Relaxed structures from a DFT study of interstitial H near the interface of Al2O3 on As-terminated In0.5Ga0.5As(001)

They can include metastable forms and reference structures, such as a clean host or a free molecule. Learned potentials proposed many of the starting structures, and made any amorphous part.

A periodic cell (Al58As56Ga24H5In24O81, charge -1), relaxed in r2SCAN:
248
Lattice="11.849 0 0 0 11.7451 0 -0.5169 -0.4714 31.2563" pbc="T T T"
As 0.927 0.725 0.211
As 4.138 4.713 0.193
As 7.964 2.049 0.267
As 8.112 7.729 0.269
As 10.636 4.821 0.424
H 5.24 5.739 0.405
As 0.659 6.484 0.501
As 3.451 9.33 0.649
As 9.596 9.688 0.649
In 11.803 2.736 1.563
In 5.783 8.71 1.556
Ga 2.636 11.454 1.599
In 5.708 2.943 1.672
Ga 8.52 -0.009 1.756
Ga 2.621 5.702 1.895
Ga 8.999 5.93 1.876
In 11.691 8.596 1.883
As 4.1 1.297 3.004
As 10.084 1.373 3.117
As 7.378 4.404 3.114
As 4.178 7.178 3.184
As 7.242 10.164 3.213
As 1.415 4.104 3.295
As 1.386 10.123 3.306
As 10.131 7.283 3.522
Ga 8.684 2.821 4.574
In 5.646 11.662 4.637
Ga 2.845 2.714 4.67
In 5.708 5.707 4.692
Ga 2.802 8.63 4.673
In 11.583 11.609 4.673
In 11.715 5.633 4.773
Ga 8.643 8.747 4.769
As 1.418 1.287 6.122
As 7.313 1.358 6.077
As 4.117 10.147 6.138
As 4.161 4.193 6.161
As 10.014 4.222 6.154
As 1.447 7.178 6.163
As 7.276 7.223 6.158
As 10.028 10.175 6.204
Ga 8.659 -0.09 7.597
In 5.756 2.767 7.647
In 11.668 2.768 7.59
Ga 2.787 5.693 7.594
Ga 8.662 5.747 7.594
In 5.707 8.698 7.642
In 11.657 8.65 7.612
Ga 2.751 11.581 7.62
As 4.128 1.301 9.091
As 10.05 1.327 9.058
As 1.399 4.261 9.054
As 7.316 4.293 9.09
As 4.12 7.17 9.058
As 10.027 7.2 9.073
As 1.394 10.125 9.091
As 7.319 10.183 9.077
In 11.639 -0.137 10.546
Ga 2.763 2.802 10.523
Ga 8.71 2.818 10.506
In 11.61 5.694 10.525
Ga 2.753 8.613 10.526
Ga 8.675 8.707 10.544
In 5.741 -0.129 10.595
In 5.688 5.736 10.577
As 1.364 1.386 11.981
As 7.353 1.412 12.001
As 4.108 4.236 12.046
As 10.063 4.204 12.025
As 1.345 7.161 11.974
As 7.293 7.23 11.998
As 4.162 10.05 11.962
As 10.053 10.162 12.029
Ga 2.776 -0.16 13.279
Ga 8.65 5.704 13.386
Ga 8.738 -0.014 13.469
Ga 2.649 5.671 13.463
In -0.213 8.638 13.48
In -0.192 2.793 13.599
In 5.786 2.845 13.551
In 5.738 8.662 13.577
As 4.129 1.24 14.755
As 1.39 10.247 14.766
As 3.977 7.148 14.879
As 9.949 7.137 14.855
As 7.392 10.288 14.881
As 7.309 4.433 15.033
As 10.082 1.353 15.135
As 1.366 4.254 15.119
Ga 2.828 8.887 16.235
Ga 8.75 8.776 16.297
In 5.605 -0.184 16.373
Ga 2.787 2.527 16.382
Ga 8.66 2.944 16.486
In 5.483 5.762 16.512
In 11.502 5.783 16.477
In -0.125 -0.235 16.568
As 0.734 7.985 17.468
As 6.562 7.982 17.502
As 2.088 0.55 17.701
As 4.572 3.588 17.651
H 8.38 0.358 17.789
As 7.267 1.395 17.803
As 4.633 9.608 17.835
As 10.614 9.469 17.889
As 9.967 4.516 18.242
H 1.06 7.709 18.923
Al 3.035 3.971 19.372
O 1.406 4.702 19.646
O 9.639 -0.218 19.744
Al -0.146 3.768 19.836
O 6.877 5.915 19.826
O -0.004 1.984 19.91
Al 6.912 7.862 19.907
Al 1.586 1.08 19.996
Al 8.63 5.73 19.983
O 6.947 9.642 20.18
Al 7.398 1.778 20.252
O 2.791 2.454 20.338
O 4.54 0.349 20.433
O 8.78 7.507 20.393
Al 10.402 1.102 20.493
O 9.087 2.347 20.539
O 3.812 5.194 20.502
Al 8.361 10.685 20.501
Al 5.667 10.843 20.712
O 6.001 2.783 20.782
Al 4.389 1.952 20.916
Al 5.46 5.762 20.871
Al 2.091 5.871 20.942
O 7.167 0.176 20.992
O 5.443 7.535 21.069
O 1.199 -0.066 21.254
O 2.626 7.525 21.384
O 0.293 6.471 21.537
O 11.12 3.871 21.558
O 8.743 4.987 21.615
Al 9.899 8.258 21.636
O -0.26 8.956 21.788
O 9.165 9.886 21.86
Al 9.32 3.341 22.028
Al 4.137 8.313 22.024
O 4.768 10.016 22.059
O 10.573 0.819 22.274
O 1.844 4.804 22.33
Al 0.715 10.441 22.331
O 6.236 5.165 22.406
Al 1.087 7.882 22.354
Al 6.103 3.372 22.516
O 4.288 2.745 22.576
Al 0.111 5.058 22.575
O 7.761 2.617 22.673
Al 7.922 5.934 22.929
O 9.344 7.179 22.975
O 1.988 9.414 23.006
Al 2.833 3.673 23.201
Al 9.785 10.91 23.164
Al -0.328 1.962 23.314
O 1.31 2.657 23.448
Al 4.795 10.97 23.608
O 5.88 0.78 23.696
O 10.121 3.036 23.679
O 4.138 7.717 23.732
H 3.631 5.032 23.834
O 11.441 10.707 23.769
O 8.494 0.045 23.961
Al 7.474 1.483 23.993
O 1.243 7.334 24.064
O 3.545 0.466 24.191
O 7.131 7.155 24.161
O 11.439 5.225 24.308
O 6.065 3.179 24.359
O 8.311 4.891 24.409
O 6.174 10.067 24.395
Al 4.626 1.894 24.496
O 9.11 9.474 24.524
Al 8.85 7.757 24.594
Al 2.61 8.568 24.56
Al 5.461 7.213 24.792
O 0.03 1.331 24.943
O 3.244 3.092 24.91
Al 9.973 4.325 24.905
O 3.805 9.933 24.884
Al 7.773 10.478 24.958
Al 6.721 4.596 25.182
Al 1.544 2.313 25.309
Al 0.802 6.153 25.307
Al -0.113 -0.335 25.353
O 5.266 5.564 25.449
Al 3.038 -0.355 25.734
Al 3.661 4.684 25.688
O 7.922 1.634 25.793
O 1.358 10.663 25.907
O 2.42 5.848 25.978
O 9.565 6.993 25.954
Al 5.38 9.858 26.01
O 5.003 1.843 26.311
O 0.904 3.563 26.324
O 5.403 8.114 26.336
O 2.26 8.387 26.324
O 2.442 1.185 26.423
O 9.857 3.463 26.446
O 10.356 0.038 26.466
Al 9.557 1.664 26.583
O 7.179 10.283 26.602
Al 6.596 2.257 26.798
O 6.888 4.009 26.803
O 0.274 6.724 26.91
O 4.439 11.047 26.93
Al 10.561 7.561 27.26
O 11.153 9.248 27.281
Al 1.15 9.509 27.332
O 3.578 3.863 27.421
Al 3.545 2.041 27.544
Al 2.151 6.936 27.49
Al 1.105 3.631 28.028
Al 10.673 10.839 27.984
Al 5.231 7.599 28.051
Al 9.709 3.694 28.297
O 3.854 6.514 28.251
Al 7.737 10 28.262
O 9.413 1.913 28.36
Al 6.78 4.815 28.365
O 6.611 6.552 28.441
O 8.435 8.436 28.368
O 0.515 11.124 28.367
O 6.937 1.968 28.466
O 1.905 2.156 28.7
O 11.353 4.094 28.733
O 1.688 5.294 28.701
O 1.783 8.421 28.667
O 9.098 11.095 28.733
Al 4.781 11.188 28.683
O 8.487 4.894 28.785
O 10.346 6.749 28.85
O 4.725 9.117 28.83
O 4.481 1.312 28.928
Al 3.654 4.863 28.936
O 6.585 11.127 29.042
Al 8.448 6.835 29.107
Al 8.047 0.774 29.232
O 5.46 4.064 29.245
O 3.01 11.015 29.233
Al 1.6 0.455 29.346
Al -0.074 5.735 29.343
Al 3.072 9.245 29.594
Al 5.698 2.321 29.719
H 9.499 9.422 30.476

A periodic cell (Al58As56Ga24H5In24O81, charge +1), relaxed in r2SCAN:
248
Lattice="11.849 0 0 0 11.7451 0 -0.5169 -0.4714 31.2563" pbc="T T T"
As 0.852 0.66 0.223
As 8.016 2.057 0.202
As 8.11 7.797 0.238
As 4.157 4.711 0.258
H 5.268 5.733 0.45
As 10.627 4.836 0.451
As 0.661 6.502 0.578
As 9.615 9.734 0.622
As 3.405 9.309 0.674
In 11.784 2.725 1.564
In 5.749 8.74 1.583
Ga 2.599 11.443 1.623
In 5.739 2.895 1.695
Ga 8.536 0.007 1.765
Ga 8.979 5.953 1.87
In 11.675 8.627 1.916
Ga 2.622 5.708 1.951
As 4.078 1.285 2.999
As 10.076 1.384 3.134
As 7.376 4.408 3.107
As 4.176 7.187 3.214
As 7.243 10.179 3.205
As 1.4 4.088 3.299
As 1.373 10.13 3.345
As 10.101 7.3 3.521
Ga 8.675 2.832 4.589
In 5.629 11.658 4.64
Ga 2.83 2.707 4.681
In 5.701 5.695 4.704
Ga 2.79 8.632 4.704
In 11.564 11.617 4.702
In 11.694 5.635 4.762
Ga 8.621 8.752 4.783
As 1.406 1.29 6.137
As 7.295 1.361 6.071
As 4.146 4.188 6.163
As 10.003 4.232 6.159
As 1.423 7.171 6.164
As 7.259 7.221 6.164
As 4.109 10.15 6.151
As 10.007 10.176 6.214
Ga 8.636 -0.086 7.6
In 5.741 2.762 7.649
In 11.654 2.776 7.597
Ga 2.767 5.689 7.594
Ga 8.649 5.751 7.601
In 11.639 8.647 7.616
Ga 2.739 11.582 7.631
In 5.693 8.694 7.651
As 4.115 1.302 9.1
As 10.03 1.332 9.055
As 1.385 4.263 9.063
As 7.3 4.291 9.088
As 4.098 7.166 9.055
As 10.012 7.201 9.081
As 1.378 10.121 9.091
As 7.304 10.184 9.081
In 11.619 -0.136 10.531
Ga 2.749 2.802 10.526
Ga 8.692 2.818 10.503
In 11.596 5.698 10.529
Ga 2.735 8.608 10.522
Ga 8.66 8.709 10.544
In 5.722 -0.135 10.598
In 5.668 5.731 10.565
As 1.348 1.377 11.974
As 7.334 1.409 12
As 4.09 4.244 12.05
As 10.044 4.205 12.024
As 1.332 7.165 11.983
As 7.268 7.227 11.987
As 4.141 10.042 11.964
As 10.042 10.167 12.026
Ga 2.752 -0.172 13.272
Ga 8.626 5.708 13.367
Ga 8.72 -0.018 13.455
In 5.763 2.842 13.537
Ga 2.638 5.68 13.467
In -0.221 8.653 13.475
In -0.202 2.791 13.576
In 5.711 8.644 13.567
As 4.101 1.232 14.745
As 9.924 7.153 14.829
As 1.391 10.239 14.795
As 3.958 7.149 14.917
As 7.374 10.27 14.864
As 7.284 4.436 15.02
As 10.08 1.346 15.115
As 1.354 4.25 15.11
In 5.577 -0.216 16.328
Ga 8.739 8.779 16.284
Ga 2.805 8.875 16.289
Ga 2.758 2.519 16.36
Ga 8.659 2.947 16.421
In 11.493 5.809 16.414
In 5.474 5.744 16.522
In -0.144 -0.238 16.56
As 0.696 7.985 17.501
As 6.557 7.973 17.513
H 8.372 0.333 17.743
As 2.07 0.561 17.717
As 7.257 1.373 17.717
As 4.556 3.537 17.652
As 10.58 9.475 17.893
As 4.658 9.614 17.886
As 9.949 4.549 18.179
H 0.994 7.666 18.955
Al 3.013 3.938 19.35
O 9.638 -0.227 19.83
Al -0.182 3.837 19.772
O 1.431 4.676 19.821
O 6.865 5.896 19.807
O -0.03 2.04 19.89
Al 6.897 7.822 19.906
Al 1.531 1.084 19.988
Al 8.621 5.711 19.961
Al 7.342 1.731 20.126
O 6.941 9.582 20.218
O 4.474 0.314 20.404
Al 10.334 1.209 20.381
O 3.84 5.161 20.428
O 8.976 2.367 20.482
O 2.756 2.467 20.452
O 8.752 7.485 20.451
Al 8.319 10.654 20.489
Al 5.597 10.78 20.598
O 6.007 2.73 20.805
Al 5.462 5.719 20.84
O 7.104 0.147 20.914
Al 4.393 1.916 20.867
Al 2.222 5.805 21.082
O 5.428 7.486 21.11
O 1.054 -0.065 21.243
O 10.931 3.969 21.378
O 2.598 7.525 21.371
O 8.622 4.942 21.584
Al 9.757 8.251 21.76
O -0.318 8.737 21.828
O 0.607 6.086 21.931
O 9.142 9.934 21.923
Al 9.279 3.336 22.002
Al 4.104 8.319 22
O 4.74 10.008 22.036
O 10.48 1.034 22.227
Al 0.668 10.335 22.239
O 6.16 5.089 22.405
Al 1.081 7.763 22.431
Al 6.155 3.283 22.528
O 4.296 2.619 22.602
O 7.818 2.539 22.764
Al -0.124 4.718 22.784
O 2.882 5.181 22.79
O 1.066 3.268 22.883
Al 7.831 5.822 22.903
Al 9.827 11.219 22.92
Al 2.803 3.463 23.042
O 9.119 7.133 23.045
O 1.966 9.411 22.958
Al -0.281 2.107 23.172
H 3.359 5.89 23.263
O 10.315 3.306 23.62
O 11.372 10.767 23.627
Al 4.831 10.95 23.59
O 4.019 7.645 23.714
O 5.925 0.736 23.78
O 8.549 -0.087 24.021
Al 7.537 1.379 24.048
O 3.568 0.496 24.228
O 1.199 7.476 24.179
O 6.186 9.954 24.337
O 6.003 3.212 24.354
O 8.264 4.806 24.362
O 6.954 6.829 24.41
O 0.523 1.339 24.542
Al 4.672 1.894 24.514
O -0.405 5.319 24.461
Al 2.532 8.675 24.592
O 3.062 3.21 24.815
Al 8.701 7.469 24.766
Al 5.257 7.151 24.868
O 9.036 9.12 24.9
O 3.83 9.934 24.852
Al 7.808 10.277 24.925
Al 6.598 4.732 25.099
Al 0.013 -0.247 25.155
Al 9.885 4.713 25.178
O 4.937 5.452 25.329
Al 0.738 6.303 25.379
Al 1.623 2.276 25.577
Al 3.093 -0.372 25.754
O 7.944 1.692 25.789
O 1.391 10.639 25.792
Al 3.511 4.595 25.978
O 2.301 5.797 26.024
O 9.584 6.536 25.981
Al 5.403 9.826 25.992
O 10.588 0.299 26.318
O 4.95 1.964 26.328
O 5.311 8.083 26.364
O 2.298 8.392 26.365
O 2.515 1.132 26.54
O 0.818 3.404 26.524
O 9.819 3.564 26.533
Al 9.558 1.782 26.612
O 7.133 10.24 26.56
Al 6.586 2.376 26.743
O 6.791 4.153 26.745
O 4.482 11.027 26.926
O 0.222 6.835 26.976
O 11.128 9.284 27.184
Al 10.416 7.596 27.329
Al 1.128 9.496 27.314
O 3.474 3.794 27.569
Al 2.086 6.943 27.568
Al 3.563 1.971 27.722
Al 10.74 10.927 27.807
Al 5.168 7.602 28.098
O 8.624 8.332 28.118
Al 7.833 9.928 28.148
Al 1.085 3.58 28.215
O 3.823 6.469 28.256
O 0.568 11.115 28.29
O 9.438 1.914 28.387
O 6.96 1.978 28.382
Al 9.694 3.707 28.415
Al 6.747 4.872 28.36
O 6.592 6.614 28.457
O 9.139 11.106 28.499
O 1.753 8.437 28.69
Al 4.834 11.113 28.705
O 1.937 2.098 28.821
O 8.44 4.907 28.812
O 1.651 5.295 28.772
O 11.341 4.07 28.864
O 10.342 6.719 28.914
O 4.696 9.119 28.867
O 4.575 1.249 28.992
O 6.671 11.033 28.998
Al 3.628 4.864 29.073
Al 8.468 6.824 29.15
Al 8.046 0.731 29.155
O 5.458 4.057 29.231
O 3.029 11.016 29.242
Al 1.586 0.389 29.413
Al -0.102 5.728 29.461
Al 3.032 9.259 29.637
Al 5.79 2.321 29.721
H 9.532 9.497 30.451

A periodic cell (Al58As56Ga24H5In24O81, net moment 1 μB), relaxed in r2SCAN:
248
Lattice="11.849 0 0 0 11.7451 0 -0.5169 -0.4714 31.2563" pbc="T T T"
As 0.925 0.73 0.235
As 7.963 2.056 0.245
As 4.149 4.71 0.233
As 8.117 7.735 0.259
As 10.647 4.837 0.408
H 5.257 5.735 0.426
As 0.67 6.501 0.491
As 9.6 9.697 0.637
As 3.462 9.348 0.659
In 11.805 2.757 1.564
In 5.795 8.72 1.555
Ga 2.648 11.47 1.613
Ga 8.527 0 1.748
In 5.733 2.936 1.689
Ga 2.619 5.724 1.906
Ga 9.009 5.945 1.866
In 11.698 8.614 1.875
As 4.107 1.308 3.018
As 10.084 1.389 3.113
As 7.392 4.418 3.117
As 4.183 7.196 3.188
As 7.25 10.177 3.212
As 1.415 4.122 3.299
As 1.391 10.135 3.311
As 10.14 7.297 3.516
Ga 8.692 2.834 4.578
In 5.656 11.669 4.643
Ga 2.848 2.733 4.673
In 5.715 5.721 4.689
Ga 2.807 8.645 4.678
In 11.585 11.626 4.668
In 11.718 5.651 4.777
Ga 8.652 8.761 4.764
As 1.416 1.307 6.121
As 7.319 1.371 6.084
As 4.124 10.16 6.146
As 4.165 4.213 6.163
As 10.02 4.237 6.16
As 1.453 7.191 6.17
As 7.282 7.238 6.156
As 10.033 10.191 6.203
Ga 8.665 -0.078 7.601
In 5.759 2.784 7.643
In 11.672 2.785 7.596
Ga 2.795 5.71 7.6
Ga 8.666 5.764 7.591
In 5.716 8.709 7.644
In 11.661 8.668 7.608
Ga 2.753 11.601 7.611
As 4.127 1.32 9.088
As 10.053 1.342 9.068
As 1.405 4.279 9.066
As 7.316 4.313 9.089
As 4.129 7.185 9.07
As 10.029 7.219 9.073
As 1.398 10.148 9.086
As 7.327 10.194 9.087
In 11.645 -0.125 10.547
Ga 2.77 2.817 10.525
Ga 8.704 2.836 10.499
In 11.613 5.72 10.522
Ga 2.76 8.646 10.515
In 5.734 -0.114 10.582
In 5.698 5.75 10.586
Ga 8.684 8.717 10.551
As 1.374 1.396 11.991
As 7.333 1.432 11.995
As 10.056 4.227 12.017
As 1.344 7.209 11.966
As 7.298 7.248 12.015
As 4.165 10.072 11.973
As 10.062 10.177 12.042
As 4.118 4.243 12.057
Ga 2.79 -0.136 13.292
Ga 8.712 -0.003 13.441
Ga 2.663 5.721 13.417
Ga 8.652 5.714 13.394
In -0.205 8.659 13.506
In -0.21 2.801 13.571
In 5.788 2.851 13.578
In 5.75 8.695 13.586
As 4.153 1.211 14.813
As 1.443 10.254 14.81
As 9.959 7.142 14.87
As 3.995 7.157 14.87
As 7.397 10.322 14.904
As 1.333 4.331 15.037
As 10.023 1.387 15.096
As 7.326 4.434 15.053
Ga 2.83 2.73 16.218
Ga 8.757 8.786 16.29
Ga 2.869 8.854 16.259
In 11.564 11.449 16.44
In 5.701 -0.129 16.487
Ga 8.622 2.931 16.55
In 5.503 5.774 16.501
In 11.501 5.794 16.509
As 0.758 7.984 17.487
As 6.589 7.982 17.5
As 1.697 0.984 17.591
As 4.576 3.596 17.622
As 4.682 9.577 17.849
H 8.395 0.441 17.949
As 10.629 9.463 17.907
As 7.269 1.465 17.984
As 10.017 4.489 18.274
H 1.067 7.719 18.946
Al 3.075 3.963 19.378
O 1.441 4.641 19.725
O 9.63 -0.255 19.765
O 6.92 5.918 19.802
O 0.034 1.93 19.935
Al -0.114 3.725 19.886
Al 6.944 7.859 19.907
Al 8.675 5.733 19.986
Al 1.621 1.046 20.051
O 4.515 0.248 20.2
O 6.964 9.639 20.179
O 2.82 2.428 20.378
O 3.841 5.239 20.424
O 8.804 7.513 20.393
Al 10.416 1.058 20.497
O 9.156 2.34 20.547
Al 7.395 1.87 20.586
Al 8.336 10.708 20.553
Al 5.642 10.793 20.67
O 5.857 2.848 20.764
Al 4.408 1.788 20.862
Al 5.502 5.768 20.858
Al 2.152 5.845 20.992
O 7.102 0.169 21.055
O 5.466 7.54 21.057
O 1.259 -0.168 21.224
O 2.635 7.521 21.397
O 11.217 3.777 21.638
O 8.859 4.994 21.61
O 0.36 6.393 21.559
Al 9.885 8.268 21.655
O -0.263 8.906 21.815
O 9.159 9.888 21.888
Al 9.335 3.334 22.029
Al 4.149 8.293 22.019
O 4.736 10.018 22.045
O 10.62 0.762 22.26
O 6.388 5.216 22.356
Al 1.089 7.833 22.387
Al 0.71 10.401 22.355
O 7.652 2.54 22.47
Al 5.839 3.48 22.506
O 1.984 4.825 22.47
O 4.276 2.215 22.601
Al 0.211 5.001 22.618
H 4.337 4.445 22.741
Al 7.99 5.921 22.929
Al 2.941 3.443 22.958
O 9.337 7.2 22.996
O 1.958 9.366 23.057
Al 9.78 10.871 23.225
Al -0.33 1.951 23.267
O 1.364 2.551 23.343
Al 4.788 10.888 23.645
O 10.052 2.954 23.673
O 4.133 7.673 23.718
O -0.393 10.706 23.801
O 8.482 0.065 23.938
O 5.922 0.628 23.897
Al 7.443 1.517 23.954
O 1.246 7.242 24.086
O 3.529 0.388 24.212
O 7.15 7.082 24.234
O 6.108 3.116 24.288
O -0.392 5.128 24.311
O 8.33 4.826 24.377
O 6.147 9.888 24.373
Al 4.623 1.806 24.479
O 9.075 9.497 24.536
Al 8.837 7.77 24.623
Al 2.599 8.504 24.577
O 3.303 3.276 24.752
Al 5.458 7.191 24.786
O 0.036 1.395 24.935
Al 9.97 4.266 24.892
O 3.789 9.875 24.919
Al 7.698 10.5 24.909
Al 6.71 4.583 25.11
Al 1.574 2.375 25.224
O 5.184 5.483 25.3
Al 0.843 6.018 25.333
Al -0.085 -0.277 25.359
Al 3.025 -0.374 25.747
O 7.92 1.669 25.769
Al 3.689 4.621 25.882
O 9.591 6.977 25.941
O 2.51 5.864 25.957
Al 5.356 9.805 26.023
O 1.354 10.699 25.962
O 2.469 1.259 26.327
O 4.965 1.905 26.296
O 0.997 3.661 26.261
O 2.22 8.384 26.334
O 9.888 3.438 26.443
O 5.379 8.054 26.353
O 10.372 0.045 26.456
Al 9.541 1.651 26.575
O 7.132 10.3 26.573
Al 6.581 2.269 26.768
O 6.832 4.037 26.758
O 0.308 6.646 26.918
O 4.434 11.052 26.923
Al 10.608 7.514 27.234
O 11.153 9.213 27.274
Al 1.137 9.506 27.354
O 3.555 3.824 27.499
Al 2.161 6.935 27.495
Al 3.524 2 27.563
Al 1.12 3.626 27.998
Al 10.65 10.807 27.961
Al 5.234 7.58 28.078
Al 7.706 10.003 28.232
Al 9.715 3.677 28.292
O 3.86 6.485 28.265
O 9.398 1.903 28.354
O 6.923 1.973 28.433
Al 6.779 4.792 28.357
O 6.607 6.526 28.45
O 8.377 8.435 28.361
O 0.479 11.09 28.395
O 1.87 2.108 28.649
O 11.367 4.077 28.698
O 1.702 5.266 28.716
O 1.782 8.401 28.678
O 9.073 11.089 28.692
Al 4.77 11.175 28.681
O 8.488 4.874 28.757
O 10.342 6.737 28.831
O 4.715 9.111 28.822
O 4.472 1.297 28.934
Al 3.643 4.859 29.013
O 6.568 11.13 29.03
Al 8.441 6.832 29.086
Al 8.033 0.772 29.208
O 2.986 11.003 29.208
O 5.459 4.053 29.252
Al -0.077 5.716 29.337
Al 1.562 0.428 29.36
Al 3.063 9.239 29.602
Al 5.701 2.309 29.711
H 9.495 9.436 30.462

A periodic cell (Al58As56Ga24H5In24O81, net moment 1 μB), relaxed in r2SCAN:
248
Lattice="11.849 0 0 0 11.7451 0 -0.5169 -0.4714 31.2563" pbc="T T T"
As 0.917 0.726 0.226
As 4.128 4.704 0.183
As 7.958 2.048 0.253
As 8.146 7.714 0.273
As 10.633 4.837 0.413
H 5.212 5.752 0.384
As 0.653 6.502 0.452
As 9.595 9.7 0.637
As 3.951 9.889 0.669
In 11.795 2.765 1.56
Ga 8.53 0.013 1.748
In 5.73 2.98 1.651
In 5.97 8.633 1.686
Ga 2.602 11.656 1.744
Ga 2.582 5.682 1.847
Ga 9.029 5.938 1.897
In 11.678 8.599 1.861
As 4.142 1.391 3.071
As 10.083 1.404 3.108
As 7.387 4.435 3.103
As 4.111 7.233 3.105
As 1.407 4.128 3.3
As 1.399 10.123 3.274
As 7.31 10.213 3.278
As 10.15 7.311 3.532
Ga 8.692 2.853 4.582
In 5.717 5.78 4.642
In 5.662 -0.057 4.673
Ga 2.855 2.787 4.707
Ga 2.808 8.678 4.687
In 11.601 11.646 4.653
In 11.725 5.663 4.789
Ga 8.694 8.785 4.813
As 1.431 1.319 6.113
As 7.33 1.397 6.085
As 4.184 4.28 6.147
As 7.281 7.262 6.146
As 4.127 10.174 6.148
As 10.021 4.248 6.156
As 1.463 7.212 6.162
As 10.077 10.219 6.219
Ga 8.681 -0.055 7.607
In 5.768 2.823 7.64
In 11.677 2.791 7.595
Ga 2.802 5.742 7.61
Ga 8.662 5.773 7.594
In 11.684 8.683 7.635
Ga 2.757 11.616 7.628
In 5.721 8.725 7.656
As 1.41 4.293 9.044
As 4.14 1.345 9.075
As 10.063 1.358 9.067
As 7.325 4.327 9.096
As 4.134 7.204 9.07
As 10.033 7.227 9.063
As 1.413 10.16 9.103
As 7.336 10.216 9.072
Ga 2.771 2.833 10.523
Ga 8.718 2.847 10.514
In 11.616 5.721 10.523
Ga 2.767 8.645 10.541
Ga 8.686 8.734 10.547
In 5.751 -0.092 10.589
In 11.647 -0.111 10.56
In 5.696 5.764 10.592
As 1.375 1.417 11.979
As 7.36 1.438 12.001
As 10.073 4.231 12.025
As 4.115 4.259 12.047
As 1.352 7.186 11.97
As 7.306 7.257 11.999
As 4.179 10.084 11.96
As 10.061 10.183 12.031
Ga 2.784 -0.135 13.278
Ga 8.657 5.727 13.392
Ga 8.743 0.007 13.472
Ga 2.653 5.693 13.465
In -0.207 8.655 13.485
In -0.185 2.818 13.603
In 5.792 2.866 13.558
In 5.748 8.686 13.58
As 4.134 1.259 14.756
As 1.4 10.265 14.759
As 3.984 7.17 14.875
As 9.957 7.154 14.861
As 7.401 10.306 14.885
As 7.313 4.455 15.034
As 10.088 1.373 15.132
As 1.374 4.276 15.12
Ga 2.833 8.905 16.235
Ga 8.756 8.792 16.303
In 5.605 -0.171 16.372
Ga 2.789 2.542 16.383
Ga 8.664 2.963 16.486
In 5.481 5.777 16.515
In 11.509 5.799 16.485
In -0.121 -0.221 16.558
As 0.743 8.002 17.467
As 6.568 7.991 17.508
As 2.093 0.557 17.695
As 4.572 3.601 17.653
H 8.38 0.371 17.779
As 7.266 1.408 17.791
As 4.642 9.62 17.836
As 10.623 9.486 17.889
As 9.969 4.525 18.243
H 1.077 7.735 18.921
Al 3.027 3.963 19.375
O 9.617 -0.231 19.746
O 1.397 4.693 19.653
Al -0.152 3.76 19.836
O 6.871 5.905 19.83
O -0.016 1.974 19.893
Al 6.901 7.847 19.916
Al 1.577 1.067 19.992
Al 8.627 5.727 19.989
Al 7.378 1.769 20.239
O 6.929 9.623 20.194
O 2.778 2.445 20.34
O 4.51 0.331 20.44
O 8.767 7.503 20.411
Al 10.38 1.107 20.459
O 9.066 2.345 20.527
O 3.801 5.179 20.513
Al 8.337 10.67 20.499
Al 5.641 10.824 20.706
O 5.982 2.768 20.782
Al 4.372 1.936 20.917
Al 5.452 5.742 20.873
O 7.143 0.166 20.978
Al 2.081 5.855 20.953
O 5.431 7.514 21.079
O 1.176 -0.079 21.251
O 2.609 7.509 21.401
O 11.119 3.835 21.568
O 8.738 4.971 21.616
O 0.281 6.448 21.554
Al 9.877 8.255 21.665
O -0.273 8.934 21.796
O 9.152 9.894 21.873
Al 9.303 3.323 22.028
Al 4.124 8.289 22.033
O 4.746 9.994 22.059
O 10.544 0.836 22.254
O 1.838 4.789 22.343
Al 0.712 10.416 22.323
O 6.225 5.14 22.408
Al 1.069 7.858 22.375
Al 6.092 3.348 22.518
O 4.276 2.719 22.583
Al 0.103 5.033 22.582
O 7.748 2.589 22.673
Al 7.907 5.913 22.927
O 9.324 7.157 22.988
O 1.969 9.393 23.026
Al 9.803 11.005 23.083
Al 2.824 3.649 23.202
Al -0.341 1.97 23.305
O 1.302 2.638 23.448
Al 4.782 10.943 23.606
O 5.867 0.752 23.697
O 10.104 3.027 23.684
O 4.119 7.694 23.745
O 11.42 10.713 23.742
H 3.62 5.008 23.849
O 8.488 0.009 23.957
Al 7.464 1.448 23.987
O 1.223 7.319 24.094
O 3.53 0.438 24.193
O 7.113 7.115 24.179
O 11.433 5.2 24.315
O 6.048 3.157 24.363
O 8.294 4.866 24.404
O 6.159 10.035 24.39
Al 4.612 1.867 24.488
Al 8.835 7.705 24.621
Al 2.593 8.545 24.577
O 9.098 9.405 24.608
Al 5.445 7.193 24.799
O 0.005 1.318 24.935
O 3.23 3.063 24.914
Al 9.953 4.32 24.908
O 3.789 9.908 24.895
Al 7.771 10.429 24.948
Al 6.704 4.58 25.175
Al -0.134 -0.355 25.334
Al 1.527 2.29 25.305
Al 0.79 6.116 25.323
O 5.25 5.545 25.465
Al 3.015 -0.383 25.733
Al 3.65 4.659 25.678
O 7.918 1.612 25.782
O 1.328 10.635 25.913
O 2.414 5.828 25.988
O 9.567 6.899 25.959
Al 5.368 9.844 26.008
O 4.989 1.807 26.308
O 0.896 3.545 26.323
O 5.393 8.098 26.344
O 2.418 1.156 26.425
O 9.847 3.444 26.443
O 2.248 8.369 26.36
O 10.351 0.016 26.465
Al 9.552 1.643 26.568
O 7.147 10.292 26.6
Al 6.586 2.232 26.774
O 6.877 3.984 26.796
O 0.27 6.679 26.948
O 4.41 11.014 26.943
Al 10.548 7.526 27.248
O 11.139 9.21 27.289
Al 1.128 9.484 27.348
O 3.57 3.832 27.416
Al 3.537 2.012 27.529
Al 2.151 6.901 27.498
Al 1.092 3.6 28.026
Al 5.226 7.568 28.047
Al 10.651 10.808 27.971
Al 7.711 9.986 28.249
Al 9.696 3.673 28.281
O 3.846 6.489 28.265
O 6.92 1.938 28.446
O 9.4 1.891 28.353
Al 6.768 4.779 28.359
O 6.6 6.517 28.445
O 8.394 8.417 28.356
O 0.49 11.087 28.389
O 1.886 2.128 28.702
O 11.339 4.079 28.724
O 1.689 5.258 28.7
O 1.763 8.384 28.715
O 9.08 11.071 28.727
Al 4.768 11.175 28.685
O 8.473 4.866 28.786
O 10.314 6.733 28.843
O 4.709 9.072 28.847
O 4.458 1.286 28.93
Al 3.645 4.828 28.925
Al 8.426 6.808 29.073
O 6.565 11.105 29.052
Al 8.041 0.759 29.212
O 5.448 4.033 29.244
O 2.987 10.982 29.235
Al 1.58 0.434 29.341
Al -0.081 5.731 29.283
Al 3.064 9.216 29.571
Al 5.689 2.291 29.699
H 9.481 9.42 30.458
